Relaxed structures: Fm-3m Li2Te(110) on P63mc CdSe(10-10)

5 cells of Li2Te(110) on 5 of CdSe(10-10), with [1-1-2] along [1-21-3]; the film is strained by +4.3% and −1.6% in the plane and −0.6% along its normal. The learned potential PET-MAD placed the film on the substrate, for up to three pairs of terminations. DFT then relaxed up to 6 Å on each side of the interface, with the rest of the substrate held and the rest of the film rigid, and the same atoms of each slab alone.

The interface (60 Cd, 80 Li, 60 Se and 40 Te atoms), relaxed in r2SCAN+rVV10:
240
Lattice="4.3285 7.0487 0 -17.3138 7.0487 0 0 0 51.84" pbc="T T F"
Se -6.494 4.154 6.617
Se -2.165 4.154 6.617
Se 2.163 4.154 6.617
Se -10.822 11.203 6.617
Se -6.493 11.203 6.617
Cd -15.146 6.535 7.454
Cd -10.818 6.535 7.454
Cd -6.49 6.535 7.454
Cd -2.161 6.535 7.454
Cd 2.167 6.535 7.454
Cd -8.657 3.524 7.965
Cd -4.328 3.524 7.965
Cd 0 3.524 7.965
Cd -12.985 10.572 7.965
Cd -8.657 10.572 7.965
Se 0.001 0.805 8.085
Se -12.984 7.853 8.085
Se -8.656 7.853 8.085
Se -4.327 7.853 8.085
Se 0.001 7.853 8.085
Se -8.658 4.354 10.519
Se -4.329 4.354 10.519
Se -0.001 4.354 10.519
Se -12.986 11.402 10.519
Se -8.658 11.402 10.519
Cd -12.984 7.003 10.604
Cd -8.656 7.003 10.604
Cd -4.328 7.003 10.604
Cd 0.001 7.003 10.604
Cd -12.985 14.052 10.604
Cd -6.493 3.523 11.797
Cd -2.164 3.523 11.797
Cd 2.164 3.523 11.797
Se -15.15 7.919 11.797
Se -10.821 7.919 11.797
Se -6.493 7.919 11.797
Se -2.164 7.919 11.797
Se 2.164 7.919 11.797
Cd -10.821 10.571 11.797
Cd -6.493 10.571 11.797
Se -6.493 4.394 14.296
Se -2.164 4.394 14.296
Se 2.164 4.394 14.296
Cd -15.15 7.047 14.296
Cd -10.821 7.047 14.296
Cd -6.493 7.047 14.296
Cd -2.164 7.047 14.296
Cd 2.164 7.047 14.296
Se -10.821 11.443 14.296
Se -6.493 11.443 14.296
Se 0 0.87 15.545
Cd -4.329 3.523 15.545
Cd 0 3.523 15.545
Se -12.985 7.919 15.545
Se -8.657 7.919 15.545
Se -4.329 7.919 15.545
Se 0 7.919 15.545
Cd -12.985 10.571 15.545
Cd -8.657 10.571 15.545
Cd -4.329 10.571 15.545
Se -8.657 4.394 18.044
Se -4.329 4.394 18.044
Se 0 4.394 18.044
Cd -12.985 7.047 18.044
Cd -8.657 7.047 18.044
Cd -4.328 7.047 18.044
Cd 0 7.047 18.044
Cd 4.328 7.047 18.044
Se -12.985 11.443 18.044
Se -8.657 11.443 18.044
Cd -6.493 3.523 19.294
Cd -2.164 3.523 19.294
Cd 2.164 3.523 19.294
Se -15.15 7.919 19.294
Se -10.821 7.919 19.294
Se -6.493 7.919 19.294
Se -2.164 7.919 19.294
Se 2.164 7.919 19.294
Cd -10.821 10.571 19.294
Cd -6.493 10.571 19.294
Se -6.493 4.394 21.793
Se -2.164 4.394 21.793
Se 2.164 4.394 21.793
Cd -15.15 7.047 21.793
Cd -10.821 7.047 21.793
Cd -6.493 7.047 21.793
Cd -2.164 7.047 21.793
Cd 2.164 7.047 21.793
Se -10.821 11.443 21.793
Se -6.493 11.443 21.793
Se -12.986 8.063 22.84
Cd -0.011 3.395 22.933
Se 0.01 7.993 22.94
Cd -8.668 10.418 22.924
Cd -8.638 3.534 23.026
Se -4.35 7.917 23.033
Se -0.015 0.764 23.143
Cd -4.331 3.597 23.135
Se -8.648 7.798 23.128
Cd -12.973 10.715 23.093
Cd -12.968 6.957 25.188
Cd 0.145 6.995 25.347
Se 0.086 4.315 25.405
Se -8.709 11.357 25.395
Se -8.475 4.402 25.532
Cd -4.554 6.961 25.495
Se -12.965 11.53 25.621
Se -4.479 4.289 25.706
Cd -0.129 0.142 25.818
Cd -8.61 7.099 25.79
Cd -6.423 10.367 26.025
Cd -15.069 10.094 26.052
Se -2.169 7.388 26.528
Cd -6.589 2.943 26.732
Se -14.99 7.646 26.682
Se -10.979 7.713 26.673
Cd -10.828 10.312 26.657
Cd -2.111 3.65 26.787
Se -6.45 8.007 27.045
Se 1.958 8.01 26.991
Li -0.397 7.543 28.695
Li -3.198 6.74 29.063
Li -14.42 6.557 29.176
Te -1.209 4.774 29.293
Li -11.067 7.837 29.265
Li -8.114 8.937 29.318
Li -1.778 1.889 29.418
Te -10.468 10.72 29.421
Te -2.597 9.457 29.535
Li -6.523 5.096 29.594
Te -8.85 6.318 29.551
Li -4.972 10.752 29.632
Li -12.815 12.152 29.645
Li 0.995 3.28 29.757
Te -16.779 7.725 29.751
Te -12.726 7.128 31.534
Te -3.32 1.403 31.62
Li -2.591 4.18 31.623
Li 0.377 5.733 31.624
Te -4.844 5.795 31.577
Li -12.079 9.855 31.626
Te -6.687 9.896 31.595
Te -14.53 11.282 31.608
Li -10.374 5.686 31.689
Li -7.335 7.103 31.704
Li -15.114 8.456 31.74
Li -4.272 8.52 31.673
Li -8.998 11.432 31.652
Li -5.503 3.013 31.759
Li 3.353 7.046 31.826
Li -1.724 2.185 33.927
Li 1.328 3.559 33.929
Li -6.464 4.969 33.929
Te -1.064 4.987 33.927
Li -14.255 6.379 33.929
Te -8.855 6.397 33.927
Li -3.455 6.414 33.927
Te -16.646 7.806 33.927
Li -11.247 7.824 33.927
Li -0.404 7.789 33.929
Li -8.195 9.198 33.929
Te -2.795 9.216 33.927
Te -10.586 10.626 33.927
Li -5.187 10.643 33.927
Li -12.978 12.053 33.927
Te -3.228 1.463 36.205
Li -5.62 2.89 36.205
Li -2.568 4.264 36.207
Li -10.359 5.674 36.207
Te -4.959 5.692 36.205
Li 0.44 5.709 36.205
Te -12.751 7.102 36.205
Li -7.351 7.119 36.205
Li 3.492 7.084 36.207
Li -15.142 8.529 36.205
Li -4.3 8.493 36.207
Li -12.091 9.903 36.207
Te -6.691 9.921 36.205
Te -14.482 11.331 36.205
Li -9.082 11.348 36.205
Li -1.724 2.185 38.483
Li 1.328 3.559 38.485
Li -6.464 4.969 38.485
Te -1.064 4.987 38.483
Li -14.255 6.379 38.485
Te -8.855 6.397 38.483
Li -3.455 6.414 38.483
Te -16.646 7.806 38.483
Li -11.247 7.824 38.483
Li -0.404 7.789 38.485
Li -8.195 9.198 38.485
Te -2.795 9.216 38.483
Te -10.586 10.626 38.483
Li -5.187 10.643 38.483
Li -12.978 12.053 38.483
Te -3.228 1.463 40.761
Li -5.62 2.89 40.761
Li -2.568 4.264 40.763
Li -10.359 5.674 40.763
Te -4.959 5.692 40.761
Li 0.44 5.709 40.761
Te -12.751 7.102 40.761
Li -7.351 7.119 40.761
Li 3.492 7.084 40.763
Li -15.142 8.529 40.761
Li -4.3 8.493 40.763
Li -12.091 9.903 40.763
Te -6.691 9.921 40.761
Te -14.482 11.331 40.761
Li -9.082 11.348 40.761
Li -1.745 2.167 43.029
Li 1.341 3.568 43.025
Li -6.45 4.978 43.025
Li -14.241 6.388 43.025
Li -3.476 6.397 43.029
Li -11.268 7.806 43.029
Li -0.39 7.798 43.025
Li -8.181 9.207 43.025
Li -5.208 10.626 43.029
Li -12.999 12.036 43.029
Te -1.063 4.984 43.061
Te -8.855 6.394 43.061
Te -16.646 7.804 43.061
Te -2.795 9.214 43.061
Te -10.586 10.623 43.061
Li -5.429 2.998 45.109
Li -2.761 4.145 45.109
Li -10.552 5.555 45.109
Li 0.631 5.817 45.109
Li 3.299 6.964 45.109
Li -7.16 7.227 45.109
Li -4.492 8.374 45.109
Li -14.951 8.637 45.109
Li -12.283 9.784 45.109
Li -8.892 11.456 45.109
Te -3.227 1.456 45.265
Te -4.958 5.685 45.265
Te -12.75 7.095 45.265
Te -6.69 9.914 45.265
Te -14.481 11.324 45.265

The strained slab of Fm-3m Li2Te(110) alone (80 Li and 40 Te atoms), relaxed in r2SCAN+rVV10:
120
Lattice="4.3285 7.0487 0 -17.3138 7.0487 0 0 0 30.24" pbc="T T F"
Te -1.059 4.978 7.2
Te -8.853 6.389 7.199
Te -16.64 7.8 7.199
Te -2.789 9.209 7.202
Te -10.581 10.62 7.202
Li -1.529 2.292 7.368
Li 1.139 3.439 7.364
Li -6.654 4.85 7.368
Li -14.446 6.257 7.374
Li -3.26 6.522 7.367
Li -0.594 7.666 7.371
Li -11.052 7.933 7.368
Li -8.384 9.078 7.366
Li -4.989 10.751 7.367
Li -12.784 12.159 7.363
Te -3.223 1.458 9.405
Li -5.629 2.873 9.435
Li -2.549 4.274 9.436
Li -10.342 5.682 9.437
Te -4.955 5.688 9.404
Li 0.428 5.687 9.435
Te -12.748 7.098 9.407
Li -7.367 7.097 9.434
Li 3.513 7.096 9.437
Li -15.151 8.513 9.435
Li -4.278 8.505 9.438
Li -12.071 9.915 9.437
Te -6.688 9.917 9.405
Te -14.479 11.326 9.403
Li -9.087 11.326 9.436
Li -1.721 2.183 11.703
Li 1.331 3.558 11.705
Li -6.461 4.967 11.705
Te -1.061 4.985 11.703
Li -14.252 6.377 11.705
Te -8.852 6.395 11.703
Li -3.453 6.412 11.703
Te -16.643 7.805 11.703
Li -11.244 7.822 11.703
Li -0.401 7.787 11.705
Li -8.192 9.197 11.705
Te -2.792 9.214 11.703
Te -10.583 10.624 11.703
Li -5.184 10.642 11.703
Li -12.975 12.051 11.703
Te -3.225 1.461 13.981
Li -5.617 2.888 13.981
Li -2.565 4.263 13.983
Li -10.356 5.672 13.983
Te -4.956 5.69 13.981
Li 0.443 5.707 13.981
Te -12.748 7.1 13.981
Li -7.348 7.117 13.981
Li 3.495 7.082 13.983
Li -15.139 8.527 13.981
Li -4.296 8.492 13.983
Li -12.088 9.902 13.983
Te -6.688 9.919 13.981
Te -14.479 11.329 13.981
Li -9.079 11.346 13.981
Li -1.721 2.183 16.259
Li 1.331 3.558 16.261
Li -6.461 4.967 16.261
Te -1.061 4.985 16.259
Li -14.252 6.377 16.261
Te -8.852 6.395 16.259
Li -3.453 6.412 16.259
Te -16.643 7.805 16.259
Li -11.244 7.822 16.259
Li -0.401 7.787 16.261
Li -8.192 9.197 16.261
Te -2.792 9.214 16.259
Te -10.583 10.624 16.259
Li -5.184 10.642 16.259
Li -12.975 12.051 16.259
Te -3.225 1.461 18.537
Li -5.617 2.888 18.537
Li -2.565 4.263 18.539
Li -10.356 5.672 18.539
Te -4.956 5.69 18.537
Li 0.443 5.707 18.537
Te -12.748 7.1 18.537
Li -7.348 7.117 18.537
Li 3.495 7.082 18.539
Li -15.139 8.527 18.537
Li -4.296 8.492 18.539
Li -12.088 9.902 18.539
Te -6.688 9.919 18.537
Te -14.479 11.329 18.537
Li -9.079 11.346 18.537
Li -1.742 2.166 20.805
Li 1.345 3.567 20.801
Li -6.447 4.976 20.801
Te -1.06 4.983 20.837
Li -14.238 6.386 20.801
Te -8.852 6.392 20.837
Li -3.473 6.395 20.805
Te -16.643 7.802 20.837
Li -11.265 7.805 20.805
Li -0.387 7.796 20.801
Li -8.178 9.206 20.801
Te -2.792 9.212 20.837
Te -10.583 10.621 20.837
Li -5.205 10.624 20.805
Li -12.996 12.034 20.805
Li -5.426 2.996 22.885
Li -2.758 4.143 22.885
Li -10.549 5.553 22.885
Li 0.634 5.816 22.885
Li 3.302 6.963 22.885
Li -7.157 7.225 22.885
Li -4.489 8.372 22.885
Li -14.948 8.635 22.885
Li -12.28 9.782 22.885
Li -8.889 11.454 22.885
Te -3.224 1.454 23.041
Te -4.955 5.683 23.041
Te -12.747 7.093 23.041
Te -6.687 9.912 23.041
Te -14.478 11.322 23.041
